Relaxed structures from a DFT study of SiClF3 adsorbed on Si/Ti-terminated C54-TiSi2(131) (axes a < b < c)

They can include metastable forms and reference structures, such as a clean host or a free molecule. Learned potentials proposed many of the starting structures, and made any amorphous part.

A slab (ClF3Si49Ti24), relaxed in rev-vdW-DF2 with the first 36 atoms held:
77
Lattice="11.2998 0 0 -0.3276 9.7828 0 0 0 25" pbc="T T F"
Ti 2.534 0.134 6.02
Si -0.004 1.211 6
Si 8.731 2.317 6.04
Ti 6.192 3.394 6.02
Si 3.653 4.472 6
Si 1.088 5.578 6.04
Ti 9.849 6.655 6.02
Si 7.311 7.733 6
Si 4.746 8.839 6.04
Si 6.667 0.95 6.575
Si 4.103 2.057 6.615
Ti 1.564 3.134 6.596
Si 10.325 4.211 6.575
Si 7.76 5.317 6.615
Ti 5.221 6.395 6.596
Si 2.682 7.472 6.575
Si 0.117 8.578 6.615
Ti 8.879 9.656 6.596
Si 4.083 0.167 8.302
Si 1.518 1.274 8.342
Ti 10.279 2.351 8.322
Si 7.74 3.428 8.302
Si 5.175 4.535 8.342
Ti 2.636 5.612 8.322
Si 0.098 6.689 8.302
Si 8.832 7.796 8.342
Ti 6.294 8.873 8.322
Si 8.189 1.013 8.918
Ti 5.651 2.09 8.898
Si 3.112 3.168 8.878
Si 0.547 4.274 8.918
Ti 9.308 5.351 8.898
Si 6.769 6.428 8.878
Si 4.204 7.535 8.918
Ti 1.666 8.612 8.898
Si 10.427 9.69 8.878
Si 0.514 2.391 10.624
Si 4.173 5.652 10.626
Si 7.829 8.914 10.626
Si 5.604 0.261 10.682
Ti 3.044 1.329 10.685
Si 9.26 3.523 10.685
Ti 6.702 4.592 10.687
Si 1.619 6.778 10.678
Ti 10.361 7.85 10.676
Ti 9.731 1.044 11.21
Si 7.231 2.148 11.181
Ti 2.092 4.299 11.2
Si 10.886 5.41 11.193
Ti 5.745 7.564 11.202
Si 3.245 8.669 11.181
Si 0.948 0.002 11.283
Si 4.609 3.261 11.279
Si 8.271 6.525 11.29
Ti 7.132 0.288 12.895
Si 4.68 1.284 12.912
Ti 10.792 3.54 12.892
Si 8.344 4.554 12.914
Ti 3.146 6.803 12.89
Si 0.7 7.794 12.875
Si 1.97 2.471 12.97
Si 5.633 5.734 12.971
Si 9.289 8.987 12.954
Ti 6.213 3.266 13.442
Ti 2.222 9.781 13.447
Si -0.035 1.048 13.49
Si 8.746 2.115 13.522
Si 3.623 4.309 13.485
Si 1.128 5.341 13.516
Ti 9.872 6.536 13.494
Si 7.254 7.581 13.48
Si 4.759 8.631 13.518
F 10.064 6.899 15.724
F 0.636 8.512 16.473
F 9.45 9.182 16.739
Si 10.486 8.006 16.819
Cl 10.451 7.118 18.616

A slab (ClF3Si49Ti24), relaxed in rev-vdW-DF2 with the first 36 atoms held:
77
Lattice="11.2998 0 0 -0.3276 9.7828 0 0 0 25" pbc="T T F"
Ti 2.534 0.134 6.02
Si -0.004 1.211 6
Si 8.731 2.317 6.04
Ti 6.192 3.394 6.02
Si 3.653 4.472 6
Si 1.088 5.578 6.04
Ti 9.849 6.655 6.02
Si 7.311 7.733 6
Si 4.746 8.839 6.04
Si 6.667 0.95 6.575
Si 4.103 2.057 6.615
Ti 1.564 3.134 6.596
Si 10.325 4.211 6.575
Si 7.76 5.317 6.615
Ti 5.221 6.395 6.596
Si 2.682 7.472 6.575
Si 0.117 8.578 6.615
Ti 8.879 9.656 6.596
Si 4.083 0.167 8.302
Si 1.518 1.274 8.342
Ti 10.279 2.351 8.322
Si 7.74 3.428 8.302
Si 5.175 4.535 8.342
Ti 2.636 5.612 8.322
Si 0.098 6.689 8.302
Si 8.832 7.796 8.342
Ti 6.294 8.873 8.322
Si 8.189 1.013 8.918
Ti 5.651 2.09 8.898
Si 3.112 3.168 8.878
Si 0.547 4.274 8.918
Ti 9.308 5.351 8.898
Si 6.769 6.428 8.878
Si 4.204 7.535 8.918
Ti 1.666 8.612 8.898
Si 10.427 9.69 8.878
Si 0.515 2.391 10.627
Si 4.173 5.652 10.625
Si 7.828 8.912 10.623
Si 5.602 0.262 10.684
Ti 3.045 1.331 10.687
Si 9.261 3.517 10.679
Ti 6.705 4.589 10.675
Si 1.618 6.782 10.682
Ti 10.359 7.851 10.684
Ti 9.735 1.037 11.198
Si 7.229 2.149 11.194
Ti 2.087 4.303 11.202
Si 10.887 5.408 11.181
Ti 5.745 7.566 11.212
Si 3.245 8.671 11.181
Si 0.952 0 11.279
Si 4.614 3.264 11.29
Si 8.263 6.522 11.283
Ti 7.135 0.277 12.892
Si 4.686 1.293 12.914
Ti 10.789 3.542 12.89
Si 8.341 4.532 12.88
Ti 3.147 6.809 12.892
Si 0.695 7.805 12.912
Si 1.976 2.474 12.972
Si 5.635 5.722 12.953
Si 9.286 8.993 12.968
Ti 2.555 0.006 13.443
Ti 9.865 6.52 13.447
Si -0.036 1.048 13.484
Si 8.771 2.078 13.514
Ti 6.214 3.273 13.499
Si 3.595 4.321 13.479
Si 1.102 5.371 13.519
Si 7.283 7.568 13.489
Si 4.756 8.64 13.521
F 6.392 3.585 15.726
F 8.221 5.209 16.528
Si 6.775 4.679 16.852
Cl 5.404 6.127 16.896
F 6.82 3.871 18.203

A slab (ClF3Si49Ti24), relaxed in rev-vdW-DF2 with the first 36 atoms held:
77
Lattice="11.2998 0 0 -0.3276 9.7828 0 0 0 25" pbc="T T F"
Ti 2.534 0.134 6.02
Si -0.004 1.211 6
Si 8.731 2.317 6.04
Ti 6.192 3.394 6.02
Si 3.653 4.472 6
Si 1.088 5.578 6.04
Ti 9.849 6.655 6.02
Si 7.311 7.733 6
Si 4.746 8.839 6.04
Si 6.667 0.95 6.575
Si 4.103 2.057 6.615
Ti 1.564 3.134 6.596
Si 10.325 4.211 6.575
Si 7.76 5.317 6.615
Ti 5.221 6.395 6.596
Si 2.682 7.472 6.575
Si 0.117 8.578 6.615
Ti 8.879 9.656 6.596
Si 4.083 0.167 8.302
Si 1.518 1.274 8.342
Ti 10.279 2.351 8.322
Si 7.74 3.428 8.302
Si 5.175 4.535 8.342
Ti 2.636 5.612 8.322
Si 0.098 6.689 8.302
Si 8.832 7.796 8.342
Ti 6.294 8.873 8.322
Si 8.189 1.013 8.918
Ti 5.651 2.09 8.898
Si 3.112 3.168 8.878
Si 0.547 4.274 8.918
Ti 9.308 5.351 8.898
Si 6.769 6.428 8.878
Si 4.204 7.535 8.918
Ti 1.666 8.612 8.898
Si 10.427 9.69 8.878
Si 0.513 2.39 10.623
Si 4.173 5.652 10.627
Si 7.83 8.913 10.625
Si 5.603 0.261 10.682
Ti 3.044 1.329 10.684
Si 9.259 3.523 10.684
Ti 6.702 4.592 10.687
Si 1.619 6.778 10.679
Ti 10.362 7.85 10.676
Ti 9.73 1.044 11.212
Si 7.23 2.149 11.181
Ti 2.092 4.298 11.198
Si 10.886 5.41 11.194
Ti 5.745 7.564 11.202
Si 3.245 8.669 11.181
Si 0.948 0.001 11.284
Si 4.609 3.261 11.279
Si 8.271 6.525 11.29
Ti 7.132 0.288 12.892
Si 4.68 1.284 12.912
Ti 10.792 3.538 12.892
Si 8.343 4.554 12.913
Ti 3.146 6.803 12.89
Si 0.699 7.793 12.881
Si 1.971 2.471 12.968
Si 5.633 5.735 12.972
Si 9.292 8.983 12.953
Ti 6.212 3.267 13.443
Ti 2.223 9.781 13.447
Si -0.031 1.046 13.489
Si 8.742 2.118 13.522
Si 3.621 4.309 13.484
Si 1.129 5.339 13.514
Ti 9.871 6.533 13.499
Si 7.252 7.582 13.479
Si 4.759 8.632 13.519
F 10.043 6.838 15.726
F 0.565 8.461 16.548
Si 10.416 7.929 16.859
Cl 9.045 9.377 16.894
F 10.45 7.117 18.207

A slab (ClF3Si49Ti24), relaxed in rev-vdW-DF2 with the first 36 atoms held:
77
Lattice="11.2998 0 0 -0.3276 9.7828 0 0 0 25" pbc="T T F"
Ti 2.534 0.134 6.02
Si -0.004 1.211 6
Si 8.731 2.317 6.04
Ti 6.192 3.394 6.02
Si 3.653 4.472 6
Si 1.088 5.578 6.04
Ti 9.849 6.655 6.02
Si 7.311 7.733 6
Si 4.746 8.839 6.04
Si 6.667 0.95 6.575
Si 4.103 2.057 6.615
Ti 1.564 3.134 6.596
Si 10.325 4.211 6.575
Si 7.76 5.317 6.615
Ti 5.221 6.395 6.596
Si 2.682 7.472 6.575
Si 0.117 8.578 6.615
Ti 8.879 9.656 6.596
Si 4.083 0.167 8.302
Si 1.518 1.274 8.342
Ti 10.279 2.351 8.322
Si 7.74 3.428 8.302
Si 5.175 4.535 8.342
Ti 2.636 5.612 8.322
Si 0.098 6.689 8.302
Si 8.832 7.796 8.342
Ti 6.294 8.873 8.322
Si 8.189 1.013 8.918
Ti 5.651 2.09 8.898
Si 3.112 3.168 8.878
Si 0.547 4.274 8.918
Ti 9.308 5.351 8.898
Si 6.769 6.428 8.878
Si 4.204 7.535 8.918
Ti 1.666 8.612 8.898
Si 10.427 9.69 8.878
Si 0.514 2.389 10.623
Si 4.173 5.652 10.627
Si 7.831 8.913 10.624
Si 5.604 0.26 10.682
Ti 3.044 1.329 10.684
Si 9.26 3.523 10.683
Ti 6.703 4.592 10.685
Si 1.618 6.78 10.682
Ti 10.362 7.851 10.677
Ti 9.731 1.044 11.212
Si 7.23 2.15 11.181
Ti 2.091 4.299 11.198
Si 10.887 5.411 11.193
Ti 5.745 7.564 11.202
Si 3.246 8.668 11.179
Si 0.949 0 11.284
Si 4.609 3.262 11.28
Si 8.273 6.524 11.29
Ti 7.134 0.288 12.891
Si 4.683 1.286 12.911
Ti 10.792 3.538 12.89
Si 8.342 4.551 12.91
Ti 3.145 6.805 12.893
Si 0.697 7.797 12.897
Si 1.97 2.472 12.967
Si 5.632 5.733 12.971
Si 9.291 8.985 12.955
Ti 2.554 0.001 13.441
Ti 6.213 3.268 13.444
Si -0.032 1.045 13.495
Si 8.744 2.116 13.524
Si 3.619 4.31 13.485
Si 1.124 5.343 13.512
Ti 9.868 6.53 13.499
Si 7.251 7.582 13.47
Si 4.76 8.634 13.519
F 9.835 6.663 15.738
Cl 8.656 9.134 16.894
F 7.63 6.325 17.009
Si 8.959 7.165 17.002
F 9.817 6.777 18.264

A slab (ClF3Si49Ti24), relaxed in rev-vdW-DF2 with the first 36 atoms held:
77
Lattice="11.2998 0 0 -0.3276 9.7828 0 0 0 25" pbc="T T F"
Ti 2.534 0.134 6.02
Si -0.004 1.211 6
Si 8.731 2.317 6.04
Ti 6.192 3.394 6.02
Si 3.653 4.472 6
Si 1.088 5.578 6.04
Ti 9.849 6.655 6.02
Si 7.311 7.733 6
Si 4.746 8.839 6.04
Si 6.667 0.95 6.575
Si 4.103 2.057 6.615
Ti 1.564 3.134 6.596
Si 10.325 4.211 6.575
Si 7.76 5.317 6.615
Ti 5.221 6.395 6.596
Si 2.682 7.472 6.575
Si 0.117 8.578 6.615
Ti 8.879 9.656 6.596
Si 4.083 0.167 8.302
Si 1.518 1.274 8.342
Ti 10.279 2.351 8.322
Si 7.74 3.428 8.302
Si 5.175 4.535 8.342
Ti 2.636 5.612 8.322
Si 0.098 6.689 8.302
Si 8.832 7.796 8.342
Ti 6.294 8.873 8.322
Si 8.189 1.013 8.918
Ti 5.651 2.09 8.898
Si 3.112 3.168 8.878
Si 0.547 4.274 8.918
Ti 9.308 5.351 8.898
Si 6.769 6.428 8.878
Si 4.204 7.535 8.918
Ti 1.666 8.612 8.898
Si 10.427 9.69 8.878
Si 0.52 2.387 10.624
Si 4.171 5.649 10.625
Si 7.827 8.915 10.624
Si 5.6 0.264 10.687
Ti 3.046 1.33 10.691
Si 9.267 3.51 10.669
Ti 6.706 4.588 10.669
Si 1.613 6.782 10.685
Ti 10.359 7.853 10.679
Ti 9.735 1.033 11.206
Si 7.228 2.149 11.189
Ti 2.091 4.301 11.215
Si 10.883 5.414 11.195
Ti 5.742 7.568 11.187
Si 3.244 8.666 11.18
Si 4.615 3.264 11.3
Si 8.267 6.527 11.284
Si 0.624 9.778 11.282
Si 8.349 4.534 12.836
Ti 7.133 0.282 12.892
Si 4.692 1.295 12.929
Ti 10.794 3.531 12.881
Si 5.628 5.737 12.943
Ti 3.14 6.802 12.892
Si 0.682 7.792 12.92
Si 1.977 2.468 12.978
Si 9.284 8.979 12.972
Ti 2.228 9.78 13.444
Si -0.031 1.04 13.488
Si 8.762 2.089 13.509
Ti 6.235 3.284 13.485
Si 3.629 4.314 13.51
Si 1.099 5.359 13.519
Ti 9.844 6.508 13.5
Si 7.237 7.575 13.467
Si 4.765 8.624 13.517
F 9.277 5.985 15.757
Cl 6.754 4.295 16.164
F 9.64 3.569 16.575
Si 8.668 4.797 16.65
F 8.636 5.365 18.118
